Relaxed point defects in TeSe3 (P3121)

Each is one defect in a periodic cell, named by the atoms that it adds and removes. Nearby atoms may have rearranged, and its site needn't be the most stable one. Unless it was free, the lattice is the bulk crystal's, which may come from another functional.

One Te vacancy (Se36Te11, charge +2), relaxed in r2SCAN+rVV10:
47
Lattice="-8.7585 0 -5.1935 4.3792 7.585 -5.1935 4.3792 -7.585 -10.3871" pbc="T T T"
Te -0.909 1.701 -17.239
Te -0.689 -0.663 -15.839
Se 3.994 -0.849 -15.632
Se -2.621 -4.772 -15.346
Te 1.275 0.099 -14.017
Se 3.13 -3.755 -13.895
Se -3.282 0.008 -13.907
Se 5.39 0.094 -13.922
Se -1.078 3.833 -13.884
Se -1.178 -3.693 -13.78
Se 1.695 -2.678 -12.293
Se -2.712 -2.814 -12.173
Se 3.961 1.008 -12.214
Te -0.542 1.109 -12.164
Se -2.741 4.423 -12.166
Se -0.505 -6.753 -12.142
Se -4.695 0.839 -12.083
Se 5.976 -3.306 -11.986
Se 1.615 -4.298 -10.487
Se 4.023 -0.711 -10.507
Se 6.251 3.078 -10.498
Se -2.717 -4.558 -10.402
Te -0.611 -1.099 -10.445
Se -4.762 -0.876 -10.378
Se -2.679 2.863 -10.312
Se 1.649 2.96 -10.344
Se 3.095 -3.369 -8.889
Te 1.278 0.007 -8.69
Se -1.282 -3.807 -8.64
Se -3.299 -0.086 -8.645
Se 3.187 3.504 -8.596
Se -1.264 3.837 -8.637
Se -5.668 3.353 -8.436
Se 1.674 -2.336 -7.27
Se -2.748 -2.925 -6.942
Se 1.803 4.496 -6.851
Se -2.742 4.66 -6.95
Se -4.743 0.782 -6.831
Te -0.624 1.016 -6.84
Te 3.473 5.873 -5.426
Te -0.582 -1.151 -5.151
Se -2.765 3.042 -5.18
Se -4.887 -0.883 -5.128
Se 1.641 2.292 -4.769
Se -3.438 -0.032 -3.44
Te 1.295 -0.066 -3.31
Te -0.706 0.736 -1.481

One Te vacancy (Se36Te11, charge -2), loosely relaxed in r2SCAN+rVV10:
47
Lattice="-8.7585 0 -5.1935 4.3792 7.585 -5.1935 4.3792 -7.585 -10.3871" pbc="T T T"
Te -0.203 1.221 -17.709
Te -0.48 -0.828 -15.888
Se 4.143 -0.822 -15.59
Se -2.742 -4.767 -15.519
Se -3.156 0.038 -13.95
Se 5.749 0.013 -13.917
Te 1.305 0.1 -13.947
Se -1.279 -3.75 -13.815
Se 3.142 -3.662 -13.832
Se -1.37 3.962 -13.823
Se -2.863 -3.004 -12.21
Se 1.679 -2.702 -12.171
Se 4.14 0.954 -12.193
Te -0.619 1.112 -12.197
Se 6.011 -3.197 -12.143
Se -4.658 0.812 -12.133
Se 1.564 4.483 -12.147
Se -0.413 -6.737 -12.05
Se -2.938 4.853 -11.967
Se -3.054 -4.833 -10.646
Se 4.1 -0.73 -10.515
Se 1.593 -4.367 -10.374
Te -0.689 -1.102 -10.41
Se -4.733 -0.835 -10.4
Se 1.588 2.751 -10.418
Se -2.795 3.043 -10.332
Se 5.997 3.151 -10.349
Se -1.386 -3.86 -8.651
Se 3.069 -3.551 -8.709
Te 1.182 -0.046 -8.663
Se -1.249 3.764 -8.687
Se -3.269 -0.021 -8.614
Se -5.671 3.523 -8.621
Se 3.049 3.545 -8.617
Se 1.616 -2.743 -6.905
Te -0.685 0.993 -6.867
Se 1.563 4.362 -6.934
Se -2.722 4.738 -6.948
Se -4.763 0.835 -6.846
Se 1.58 2.684 -5.207
Se -2.775 3.184 -5.153
Te -0.69 -1.18 -5.111
Se -4.811 -0.791 -5.11
Te 3.905 6.334 -4.885
Te 1.198 -0.137 -3.352
Se -3.32 0.026 -3.401
Te -0.528 0.898 -1.422

One Te vacancy (Se36Te11, charge -4), loosely relaxed in r2SCAN+rVV10:
47
Lattice="-8.7585 0 -5.1935 4.3792 7.585 -5.1935 4.3792 -7.585 -10.3871" pbc="T T T"
Te -0.367 1.206 -17.683
Te -0.549 -0.848 -15.812
Se -2.821 -4.775 -15.557
Se 4.034 -0.796 -15.622
Te 1.333 0.1 -13.951
Se -1.336 -3.764 -13.86
Se 3.08 -3.667 -13.803
Se 5.679 0.125 -13.755
Se -1.323 4.004 -13.832
Se -2.896 0.089 -13.596
Se -2.916 -3.001 -12.247
Se 1.481 -2.843 -12.17
Se 4.07 0.987 -12.156
Te -0.649 1.138 -12.173
Se 1.529 4.4 -12.245
Se -0.457 -6.732 -12.084
Se 5.918 -3.177 -12.143
Se -4.541 0.845 -12.036
Se -2.797 5.009 -11.92
Se 1.451 2.506 -10.771
Se -3.119 -4.85 -10.749
Se 3.776 -0.75 -10.595
Se 1.527 -4.472 -10.394
Te -0.724 -1.174 -10.377
Se -4.688 -0.796 -10.325
Se -2.707 3.161 -10.308
Se 5.997 3.156 -10.311
Te 1.378 -0.065 -8.826
Se -1.326 -3.743 -8.746
Se 3.057 -3.59 -8.737
Se -5.695 3.596 -8.563
Se -1.134 3.788 -8.64
Se -3.13 0.032 -8.495
Se 3.288 3.713 -8.497
Se 1.641 4.354 -6.971
Se 1.643 -2.762 -6.921
Te -0.579 0.855 -6.869
Se -2.638 4.749 -6.945
Se -4.703 0.878 -6.841
Se 1.548 2.696 -5.273
Se -2.76 3.182 -5.197
Te -0.702 -1.361 -5.058
Se -4.796 -0.766 -5.116
Te 3.869 6.307 -4.933
Te 1.223 -0.148 -3.382
Se -3.296 0.038 -3.385
Te -0.555 0.877 -1.477

One Te vacancy (Se36Te11, charge +1, atomic moments summing to 0.6 μB), loosely relaxed in r2SCAN+rVV10:
47
Lattice="-8.7585 0 -5.1935 4.3792 7.585 -5.1935 4.3792 -7.585 -10.3871" pbc="T T T"
Te -0.803 1.618 -17.39
Te -0.695 -0.674 -15.862
Se 3.968 -0.845 -15.659
Se -2.624 -4.742 -15.444
Se 5.409 0.066 -13.976
Te 1.189 0.161 -13.993
Se -1.259 3.769 -13.975
Se 3.129 -3.713 -13.885
Se -3.295 0.011 -13.926
Se -1.181 -3.679 -13.839
Se 1.68 -2.665 -12.278
Se -0.498 -6.754 -12.165
Se -2.72 -2.856 -12.208
Se 3.991 0.966 -12.235
Te -0.682 1.246 -12.231
Se 5.97 -3.247 -12.084
Se -4.724 0.779 -12.073
Se -3.066 4.814 -11.736
Se 6.279 3.032 -10.569
Se -2.729 -4.612 -10.468
Se 1.612 -4.299 -10.507
Te -0.654 -1.017 -10.477
Se 3.997 -0.729 -10.525
Se -4.739 -0.928 -10.371
Se 1.629 2.791 -10.404
Se -2.822 2.962 -10.195
Te -4.582 6.261 -10.058
Se 3.097 -3.402 -8.887
Se -1.306 -3.842 -8.68
Te 1.199 -0.014 -8.673
Se -3.242 -0.119 -8.633
Se -5.681 3.451 -8.567
Se 3.103 3.479 -8.567
Se -1.245 3.713 -8.588
Se 1.661 -2.472 -7.22
Se -2.763 -3.057 -6.948
Se 1.67 4.344 -6.882
Se -2.676 4.668 -6.92
Se -4.72 0.733 -6.833
Te -0.688 0.902 -6.791
Se 1.633 2.647 -5.151
Se -2.784 3.092 -5.157
Te -0.579 -1.292 -5.082
Se -4.787 -0.896 -5.108
Se -3.359 -0.072 -3.39
Te 1.308 -0.242 -3.324
Te -0.443 0.789 -1.413

One Te vacancy (Se36Te11, charge -1, atomic moments summing to 0.6 μB), relaxed in r2SCAN+rVV10:
47
Lattice="-8.7585 0 -5.1935 4.3792 7.585 -5.1935 4.3792 -7.585 -10.3871" pbc="T T T"
Te -0.369 1.077 -17.74
Te -0.558 -0.901 -15.839
Se 4.053 -0.82 -15.639
Se -2.717 -4.725 -15.515
Te 1.271 0.071 -13.962
Se -3.198 0.009 -13.933
Se 5.587 0.044 -13.912
Se -1.277 -3.754 -13.81
Se 3.162 -3.651 -13.846
Se -1.406 3.971 -13.827
Se -2.856 -2.991 -12.194
Se 1.69 -2.708 -12.177
Se 4.052 0.918 -12.169
Te -0.643 1.135 -12.214
Se 1.566 4.479 -12.168
Se -0.423 -6.739 -12.129
Se 6.009 -3.156 -12.142
Se -4.681 0.821 -12.123
Se -2.917 4.878 -11.935
Se -2.943 -4.809 -10.566
Se 4.065 -0.778 -10.485
Se 1.609 -4.375 -10.388
Te -0.659 -1.061 -10.444
Se -4.714 -0.829 -10.392
Se 1.563 2.749 -10.411
Se 6.031 3.126 -10.376
Se -2.786 3.048 -10.317
Te -4.781 6.514 -10.006
Se -1.452 -3.944 -8.712
Se 3.081 -3.57 -8.71
Te 1.219 -0.036 -8.673
Se -1.243 3.771 -8.665
Se -3.241 -0.04 -8.619
Se -5.652 3.545 -8.622
Se 3.056 3.548 -8.63
Se 1.608 -2.733 -6.93
Te -0.651 1.005 -6.874
Se 1.631 4.406 -6.923
Se -2.706 4.714 -6.927
Se -4.718 0.829 -6.835
Se 1.611 2.711 -5.173
Te -0.628 -1.172 -5.111
Se -4.774 -0.811 -5.111
Se -2.749 3.135 -5.148
Se -3.265 -0.002 -3.405
Te 1.245 -0.124 -3.341
Te -0.548 0.941 -1.475

One Se vacancy (Se35Te12, charge +2), loosely relaxed in r2SCAN+rVV10:
47
Lattice="-8.7585 0 -5.1935 4.3792 7.585 -5.1935 4.3792 -7.585 -10.3871" pbc="T T T"
Te 1.214 0.062 -19.009
Te -0.723 1.156 -17.356
Te -0.757 -1.054 -15.634
Se -2.741 -4.867 -15.541
Se 3.876 -1.455 -15.109
Se 3.186 -3.447 -13.866
Te 1.112 -0.001 -13.87
Se -1.302 -3.96 -13.798
Se -3.253 0.052 -13.828
Se -1.237 3.896 -13.839
Se 5.332 -0.207 -13.696
Se -2.756 -3.061 -12.158
Se 5.993 -3.17 -12.113
Se 3.929 0.849 -12.054
Te -0.691 1.164 -12.111
Se -2.72 4.815 -12.114
Se 1.466 -2.479 -12.025
Se -4.688 -0.806 -10.459
Se -2.761 -4.786 -10.412
Se 1.682 -4.327 -10.402
Te -0.565 -1.085 -10.382
Se 1.629 2.841 -10.382
Se 3.992 -0.805 -10.314
Se -2.758 3.123 -10.348
Se 6.019 3.095 -10.333
Se -1.282 -3.988 -8.69
Se 3.154 -3.658 -8.692
Se -3.248 0.013 -8.745
Se -1.241 3.893 -8.688
Te 1.285 0.034 -8.593
Se -5.661 3.631 -8.63
Se 3.114 3.687 -8.643
Se -2.751 -3.096 -7.007
Se -4.731 0.894 -6.997
Te -0.673 1.2 -6.965
Se 1.69 -2.829 -6.895
Se 4.027 0.948 -6.905
Se 1.648 4.529 -6.945
Se -2.775 4.788 -6.94
Se -4.575 -0.873 -5.362
Te -0.662 -1.084 -5.249
Se 1.652 2.805 -5.201
Se -2.785 3.229 -5.199
Te 3.777 6.478 -5.167
Se -2.832 -0.248 -3.945
Te 1.329 -0.047 -3.476
Te -0.577 1.027 -1.764

One Se vacancy (Se35Te12, charge -2), loosely relaxed in r2SCAN+rVV10:
47
Lattice="-8.7585 0 -5.1935 4.3792 7.585 -5.1935 4.3792 -7.585 -10.3871" pbc="T T T"
Te 1.824 0.013 -19.022
Te -0.389 1.104 -17.447
Te -0.539 -1.01 -15.667
Se 4.091 -0.755 -15.656
Se -2.695 -4.798 -15.551
Se 3.089 -3.7 -13.871
Se -3.19 0.003 -13.891
Te 1.308 0.025 -13.859
Se 5.513 0.017 -13.876
Se -1.418 3.884 -13.861
Se -1.254 -3.875 -13.829
Se -2.801 -3.028 -12.183
Se 1.601 -2.832 -12.158
Te -0.66 1.09 -12.159
Se -0.265 -6.665 -12.138
Se 5.984 -3.065 -12.14
Se 4.055 0.89 -12.102
Se -2.964 4.757 -12.064
Se -4.736 -0.897 -10.464
Se -2.87 -4.657 -10.395
Se 1.493 -4.543 -10.415
Te -0.656 -1.112 -10.427
Se 4.065 -0.812 -10.433
Se 1.569 2.884 -10.383
Se 5.939 3.063 -10.388
Se -2.84 3.074 -10.34
Se 2.974 -3.69 -8.71
Se -3.289 -0.076 -8.67
Te 1.21 -0.058 -8.667
Se -1.262 3.848 -8.695
Se -1.393 -3.848 -8.617
Se 3.053 3.64 -8.62
Se -5.678 3.669 -8.597
Se -2.885 -2.964 -6.899
Se 1.532 -2.812 -6.943
Se 4.051 0.817 -6.94
Te -0.654 1.045 -6.904
Se 1.594 4.517 -6.914
Se -2.665 4.773 -6.942
Se -4.669 0.747 -6.84
Se -4.673 -0.954 -5.202
Se 1.633 2.815 -5.187
Se -2.796 3.066 -5.172
Te -0.706 -1.047 -5.088
Te 3.971 6.561 -5.075
Te 1.299 -0.045 -3.441
Te -0.578 1.044 -1.693

One Se vacancy (Se35Te12, charge -4), relaxed in r2SCAN+rVV10:
47
Lattice="-8.7585 0 -5.1935 4.3792 7.585 -5.1935 4.3792 -7.585 -10.3871" pbc="T T T"
Te 1.766 0.09 -19.086
Te -0.465 1.081 -17.44
Se -2.834 -4.697 -15.667
Te -0.597 -0.985 -15.576
Se 3.916 -0.826 -15.564
Se -1.38 -3.858 -13.893
Se 2.926 -3.695 -13.901
Se 5.449 0.039 -13.826
Te 1.274 0.087 -13.811
Se -1.224 3.901 -13.847
Se -2.974 0.043 -13.589
Se -0.143 -7.051 -12.275
Se -2.909 -3.106 -12.217
Se 1.363 -3 -12.175
Se 5.847 -2.895 -12.159
Te -0.815 1.092 -12.087
Se 1.528 4.328 -12.133
Se -2.53 5.019 -12.089
Se -4.621 0.772 -12.004
Se 4.053 0.858 -12.044
Se 1.361 2.433 -10.691
Se 3.72 -0.95 -10.587
Se -2.925 -4.852 -10.537
Se 1.446 -4.676 -10.45
Te -0.775 -1.242 -10.37
Se -2.785 3.279 -10.371
Se -4.619 -0.904 -10.326
Se 5.986 3.032 -10.274
Se -1.397 -3.926 -8.678
Se 2.925 -3.732 -8.748
Te 1.231 -0.157 -8.738
Se -1.234 3.839 -8.675
Se -5.749 3.889 -8.615
Se -3.071 0.002 -8.49
Se 3.344 3.826 -8.439
Se 1.594 4.548 -7.028
Se -2.645 4.822 -6.985
Se 1.509 -2.888 -6.897
Se -4.627 1.027 -6.92
Te -0.617 0.848 -6.836
Se -2.887 3.067 -5.264
Se 1.625 2.987 -5.239
Te 3.99 6.67 -5.193
Te -0.672 -1.413 -4.952
Se -4.335 -0.084 -4.84
Te 1.417 -0.064 -3.534
Te -0.498 1.104 -1.862

One Se vacancy (Se35Te12, charge +1, atomic moments summing to 0.6 μB), loosely relaxed in r2SCAN+rVV10:
47
Lattice="-8.7585 0 -5.1935 4.3792 7.585 -5.1935 4.3792 -7.585 -10.3871" pbc="T T T"
Te 1.256 0.112 -18.967
Te -0.746 1.219 -17.387
Te -0.761 -1.03 -15.669
Se -2.685 -4.885 -15.54
Se 3.854 -1.489 -15.15
Se 3.155 -3.469 -13.913
Se -3.241 0.04 -13.868
Te 1.103 0.005 -13.891
Se -1.295 3.891 -13.866
Se -1.249 -3.94 -13.814
Se 5.315 -0.235 -13.732
Se -2.734 -3.064 -12.185
Te -0.717 1.179 -12.157
Se 6 -3.194 -12.112
Se 1.467 -2.471 -12.052
Se 3.938 0.829 -12.077
Se -2.749 4.8 -12.099
Se -2.747 -4.751 -10.409
Se 1.626 -4.3 -10.421
Te -0.573 -1.076 -10.43
Se -4.65 -0.808 -10.446
Se 4.016 -0.837 -10.353
Se 1.633 2.872 -10.385
Se -2.771 3.085 -10.355
Se 5.952 3.15 -10.353
Se -1.288 -3.947 -8.672
Se 3.093 -3.653 -8.726
Se -3.184 0.003 -8.726
Se -1.262 3.867 -8.692
Te 1.311 -0.023 -8.644
Se -5.651 3.616 -8.631
Se 3.094 3.66 -8.619
Se -2.729 -3.025 -6.972
Se -4.633 0.941 -6.966
Se -2.783 4.705 -6.956
Se 1.579 -2.692 -6.868
Se 4.038 0.916 -6.915
Te -0.615 1.034 -6.92
Se 1.638 4.543 -6.935
Se -4.632 -0.786 -5.288
Te -0.507 -1.171 -5.176
Se 1.667 2.802 -5.196
Se -2.793 3.097 -5.244
Te 3.847 6.495 -5.131
Se -3.087 -0.101 -3.71
Te 1.396 -0.051 -3.466
Te -0.535 1.007 -1.767

One Se vacancy (Se35Te12, charge -1, atomic moments summing to 0.7 μB), loosely relaxed in r2SCAN+rVV10:
47
Lattice="-8.7585 0 -5.1935 4.3792 7.585 -5.1935 4.3792 -7.585 -10.3871" pbc="T T T"
Te 1.618 -0.029 -19.067
Te -0.434 1.103 -17.422
Se -2.714 -4.796 -15.579
Te -0.554 -1.024 -15.643
Se 4.041 -0.7 -15.629
Se 3.078 -3.687 -13.88
Se -3.203 0.009 -13.884
Se -1.356 3.885 -13.874
Se -1.27 -3.891 -13.846
Te 1.286 0.031 -13.845
Se 5.523 0.056 -13.849
Se 6.008 -3.078 -12.152
Se -2.784 -3.049 -12.189
Se 1.597 -2.816 -12.153
Se -0.28 -6.687 -12.131
Se 4.055 0.91 -12.096
Te -0.668 1.124 -12.144
Se -2.866 4.78 -12.097
Se -4.711 -0.893 -10.452
Se -2.81 -4.698 -10.387
Se 1.536 -4.534 -10.408
Te -0.654 -1.09 -10.429
Se 4.065 -0.802 -10.429
Se 1.571 2.87 -10.369
Se -2.815 3.084 -10.354
Se 5.968 3.067 -10.383
Se 2.993 -3.678 -8.707
Se -3.24 -0.094 -8.68
Te 1.214 -0.06 -8.663
Se -1.277 3.842 -8.688
Se -1.379 -3.85 -8.62
Se -5.661 3.642 -8.611
Se 3.049 3.639 -8.609
Se -2.868 -2.965 -6.884
Se 1.552 -2.803 -6.938
Se 4.05 0.825 -6.928
Te -0.66 1.036 -6.902
Se 1.594 4.501 -6.907
Se -2.707 4.764 -6.939
Se -4.679 0.724 -6.847
Se -4.616 -0.895 -5.157
Se 1.631 2.781 -5.179
Se -2.791 3.064 -5.164
Te -0.698 -1.066 -5.099
Te 3.898 6.538 -5.141
Te 1.3 -0.047 -3.447
Te -0.61 1.055 -1.739

One interstitial Te atom (Se36Te13, charge +2), relaxed in r2SCAN+rVV10:
49
Lattice="-8.7585 0 -5.1935 4.3792 7.585 -5.1935 4.3792 -7.585 -10.3871" pbc="T T T"
Te 1.29 -0.108 -19.08
Te -0.527 1.135 -17.255
Se -2.662 -4.801 -15.564
Te -0.664 -1.174 -15.591
Se 3.954 0.04 -15.369
Te 4.533 -2.422 -15.113
Se 2.666 -3.74 -14.015
Se -1.183 -3.872 -13.885
Se -3.185 -0.054 -13.854
Te 1.066 0.018 -13.815
Se -1.142 3.934 -13.8
Se 6.077 0.554 -13.495
Se -0.423 -6.484 -12.371
Se 6.068 -3.306 -12.244
Se -2.683 -2.965 -12.204
Te -0.758 1.196 -12.084
Se 1.669 4.469 -12.119
Se -2.721 4.787 -12.126
Se 4.284 1.108 -11.981
Se 1.182 -2.441 -11.742
Se 4.156 -0.736 -10.481
Se -2.677 -4.596 -10.418
Se -4.741 -0.924 -10.442
Se 1.726 2.696 -10.444
Se -2.778 3.064 -10.386
Se 1.611 -4.29 -10.252
Te -0.586 -1.022 -10.295
Se 6.191 3.103 -10.337
Se 3.353 3.434 -8.78
Se 3.21 -3.552 -8.667
Se -3.338 -0.119 -8.674
Se -5.483 3.436 -8.661
Se -1.293 3.803 -8.699
Se -1.216 -3.907 -8.617
Te 1.423 -0.009 -8.588
Se 1.866 4.141 -7.086
Se -2.835 4.619 -7.024
Se 1.744 -2.767 -6.88
Se -4.78 0.737 -6.909
Se 4.045 0.813 -6.94
Te -0.59 0.998 -6.928
Se -3.015 2.842 -5.437
Te -0.636 -1.182 -5.173
Se -4.747 -0.952 -5.198
Se 1.859 2.474 -5.209
Te 3.72 6.407 -5.186
Se -3.281 -0.025 -3.502
Te 1.218 -0.084 -3.419
Te -0.673 1.019 -1.698

One interstitial Te atom (Se36Te13, charge +4), loosely relaxed in r2SCAN+rVV10:
49
Lattice="-8.7585 0 -5.1935 4.3792 7.585 -5.1935 4.3792 -7.585 -10.3871" pbc="T T T"
Te 1.474 0.344 -18.87
Te -0.71 1.46 -17.381
Te -0.537 -0.852 -15.771
Se 4.066 -0.328 -15.617
Se -2.579 -4.605 -15.442
Se 3.188 -3.447 -13.981
Te 1.395 0.061 -14.025
Se -3.228 -0.045 -13.877
Se -1.164 3.834 -13.874
Se -1.077 -3.595 -13.798
Se 5.534 0.463 -13.726
Se 1.787 -2.455 -12.312
Se 6.118 -3.195 -12.225
Se -0.29 -6.091 -12.053
Se -2.672 -2.877 -12.144
Se -4.705 0.735 -12.079
Te -0.566 1.178 -12.122
Se -2.62 4.531 -12.069
Te 3.774 -6.013 -11.986
Se 3.99 1.058 -12.019
Se 1.614 4.463 -12.025
Se -2.631 -4.581 -10.351
Se 1.73 -4.183 -10.395
Te -0.619 -1.036 -10.385
Se -4.73 -0.948 -10.379
Se 4.044 -0.764 -10.425
Se -2.553 2.692 -10.407
Se 1.633 2.649 -10.324
Se 6.069 3.086 -10.34
Te -4.182 5.669 -9.47
Se 3.179 -3.46 -8.652
Se -3.195 -0.211 -8.692
Se -5.792 3.192 -8.657
Se -1.062 3.462 -8.701
Se -1.237 -3.791 -8.526
Te 1.254 -0.102 -8.546
Se 3.032 3.374 -8.47
Se -2.566 4.513 -7.084
Se 1.656 -2.698 -6.906
Se -4.613 0.895 -6.848
Se 1.428 3.939 -6.817
Te -0.708 0.76 -6.739
Te 2.711 6.698 -6.114
Se -2.677 3.083 -5.155
Se 1.341 2.189 -5.096
Se -4.724 -0.534 -5.012
Te -0.691 -1.338 -4.895
Se -3.216 0.481 -3.331
Te 1.123 -0.144 -3.122

One interstitial Te atom (Se36Te13, charge +1, atomic moments summing to 0.6 μB), loosely relaxed in r2SCAN+rVV10:
49
Lattice="-8.7585 0 -5.1935 4.3792 7.585 -5.1935 4.3792 -7.585 -10.3871" pbc="T T T"
Te 1.35 -0.096 -19.048
Te -0.498 1.242 -17.322
Te -0.708 -1.07 -15.67
Se -2.695 -4.728 -15.568
Se 4.086 0.126 -15.505
Te 4.351 -2.361 -15.069
Se -1.261 -3.716 -13.901
Se -3.2 -0.024 -13.871
Te 1.102 -0.009 -13.911
Se 2.678 -4.075 -13.837
Se -1.15 3.938 -13.815
Se 5.977 0.623 -13.575
Se -0.229 -6.334 -12.487
Se 5.96 -3.304 -12.301
Se -2.745 -2.88 -12.206
Se -4.686 0.842 -12.114
Te -0.678 1.159 -12.123
Se 1.655 4.472 -12.128
Se -2.709 4.752 -12.086
Se 1.293 -2.574 -11.961
Se 4.231 1.146 -12.017
Se -2.674 -4.583 -10.452
Se 4.122 -0.698 -10.502
Te -0.533 -1.064 -10.375
Se -4.707 -0.905 -10.438
Se 1.7 2.724 -10.417
Se 1.619 -4.307 -10.296
Se -2.713 3.021 -10.321
Se 6.184 3.124 -10.346
Se 3.194 -3.504 -8.715
Se -3.286 -0.127 -8.666
Se 3.295 3.453 -8.719
Se -1.229 -3.891 -8.635
Te 1.348 0.01 -8.581
Se -5.528 3.387 -8.634
Se -1.287 3.8 -8.601
Se 1.829 4.17 -6.968
Se 1.742 -2.734 -6.903
Se -4.762 0.674 -6.895
Te -0.642 0.965 -6.87
Se -2.851 4.669 -6.934
Se -3.095 2.894 -5.305
Te -0.611 -1.263 -5.158
Se -4.701 -1.003 -5.179
Se 1.841 2.448 -5.161
Te 3.789 6.308 -5.087
Se -3.194 -0.108 -3.517
Te 1.235 -0.171 -3.398
Te -0.669 0.877 -1.645

One interstitial Se atom (Se37Te12, charge +2), relaxed in r2SCAN+rVV10:
49
Lattice="-8.7585 0 -5.1935 4.3792 7.585 -5.1935 4.3792 -7.585 -10.3871" pbc="T T T"
Te 0.941 -0.3 -19.455
Te -0.609 1.244 -17.586
Te -0.644 -0.842 -15.746
Se 3.895 -0.835 -15.619
Se -2.451 -4.541 -15.533
Se 3.094 -3.386 -13.931
Se -3.202 0.026 -13.91
Te 1.228 0.109 -13.926
Se 5.413 0.094 -13.929
Se -1.102 3.831 -13.897
Se -1.058 -3.563 -13.815
Se -0.524 -6.862 -12.189
Se 6.041 -3.089 -12.193
Se -2.669 -2.872 -12.177
Se 4.016 0.994 -12.18
Se -2.625 4.622 -12.176
Se -4.682 0.825 -12.085
Te -0.632 1.144 -12.125
Se 1.503 -2.468 -12.048
Se -2.642 -4.651 -10.487
Se 4.075 -0.728 -10.469
Se 1.65 -4.268 -10.435
Te -0.556 -1.064 -10.368
Se -4.666 -0.844 -10.357
Se 1.621 2.716 -10.413
Se -2.776 2.954 -10.383
Se 6.205 3.042 -10.436
Se 3.162 -3.555 -8.772
Se -1.206 -3.928 -8.68
Se -5.612 3.56 -8.696
Se -1.375 3.889 -8.724
Se -3.143 -0.094 -8.614
Te 1.331 -0.028 -8.59
Se 3.078 3.45 -8.6
Se -2.87 5.15 -7.233
Se 1.462 4.092 -6.958
Se -2.648 -3.111 -6.941
Se 1.76 -2.74 -6.942
Se -4.512 0.786 -6.79
Te -0.534 0.915 -6.744
Se -2.807 3.51 -5.299
Te 3.335 5.875 -5.262
Se -4.68 -1.026 -5.245
Se 1.569 2.439 -5.153
Te -0.392 -1.264 -4.978
Se -1.997 1.831 -3.402
Se -3.4 -0.504 -3.283
Te 1.465 -0.108 -3.272
Te -0.429 0.9 -1.348

One interstitial Se atom (Se37Te12, charge +4), relaxed in r2SCAN+rVV10:
49
Lattice="-8.7585 0 -5.1935 4.3792 7.585 -5.1935 4.3792 -7.585 -10.3871" pbc="T T T"
Te 1.497 0.13 -18.788
Te -0.607 1.208 -17.284
Te -0.604 -1.021 -15.577
Se 4.153 -0.585 -15.597
Se -2.687 -4.612 -15.436
Se -1.204 3.722 -14.007
Te 1.416 -0.002 -13.927
Se -1.151 -3.789 -13.765
Se 3.174 -3.742 -13.785
Se -3.266 0.069 -13.8
Se 5.484 0.399 -13.79
Te -0.536 1.062 -12.19
Se 1.468 4.41 -12.248
Se -2.55 4.574 -12.212
Se -0.447 -6.52 -12.135
Te 3.529 -6.179 -12.11
Se -2.67 -2.904 -12.139
Se 1.676 -2.648 -12.097
Se 3.942 1.037 -12.088
Se 6.07 -2.981 -11.964
Se 1.329 2.585 -10.694
Te -4.487 6.655 -10.504
Se -2.688 -4.625 -10.439
Te -0.529 -1.121 -10.356
Se -4.769 -0.832 -10.393
Se 4.068 -0.722 -10.424
Se -2.665 3.01 -10.417
Se 5.921 2.984 -10.429
Se 1.61 -4.339 -10.312
Se 2.916 3.663 -8.682
Se -1.212 3.998 -8.67
Se -1.255 -3.862 -8.643
Se 3.117 -3.599 -8.616
Se -3.404 -0.009 -8.631
Te 1.368 -0.032 -8.638
Se -5.577 3.583 -8.42
Se 1.162 4.059 -7.25
Se 1.62 -2.825 -6.893
Se -4.84 0.836 -6.886
Te -0.656 0.914 -6.925
Se 4.023 0.909 -6.867
Se -2.621 4.735 -6.782
Se 1.058 1.979 -5.356
Se -4.79 -0.86 -5.166
Te -0.98 -1.438 -5.058
Se -2.71 3.04 -5.111
Se 2.263 5.046 -4.79
Se -3.324 -0.023 -3.48
Te 0.898 -0.039 -3.46

One interstitial Se atom (Se37Te12, charge -2), loosely relaxed in r2SCAN+rVV10:
49
Lattice="-8.7585 0 -5.1935 4.3792 7.585 -5.1935 4.3792 -7.585 -10.3871" pbc="T T T"
Te -0.686 1.508 -17.272
Se 4.17 0.667 -17.125
Te -0.558 -0.909 -15.812
Se -2.898 -4.63 -15.631
Se 2.317 -3.291 -15.612
Se 4.337 -0.872 -15.36
Se -1.326 -3.889 -13.919
Se -3.314 -0.074 -13.915
Te 1.245 0.079 -13.898
Se -1.381 3.824 -13.906
Te -3.041 -6.864 -13.837
Se 5.715 0.303 -13.697
Se 3.316 -4.259 -13.541
Se 6.297 -2.864 -12.335
Se 1.654 -3.117 -12.173
Se -2.729 -2.965 -12.2
Te -0.669 1.114 -12.165
Se 4.063 1.024 -12.112
Se 1.51 4.356 -12.099
Se -2.811 4.677 -12.11
Se -4.838 -1.057 -10.462
Se 4.017 -0.777 -10.517
Se -2.746 -4.696 -10.386
Te -0.71 -1.06 -10.357
Se -2.818 2.859 -10.402
Se 5.872 3.137 -10.382
Se 1.554 -4.496 -10.273
Se 1.591 2.616 -10.261
Te -4.59 6.376 -9.936
Se 3.012 -3.432 -8.662
Se -1.449 3.72 -8.712
Se -1.312 -3.897 -8.586
Se -3.358 -0.278 -8.625
Se -5.652 3.293 -8.585
Se 3.096 3.465 -8.564
Te 1.047 0 -8.493
Se -2.93 5.248 -7.568
Se 1.461 -2.537 -7.037
Se 3.973 0.684 -6.901
Se -5 0.291 -6.833
Te -1.318 1.138 -6.781
Se 1.719 4.388 -6.829
Se -3.429 2.403 -5.685
Te -0.887 -1.197 -5.196
Se 1.582 2.66 -5.118
Se -4.786 -1.264 -5.018
Se -3.239 -0.359 -3.355
Te 1.018 -0.235 -3.43
Te -0.766 0.85 -1.554
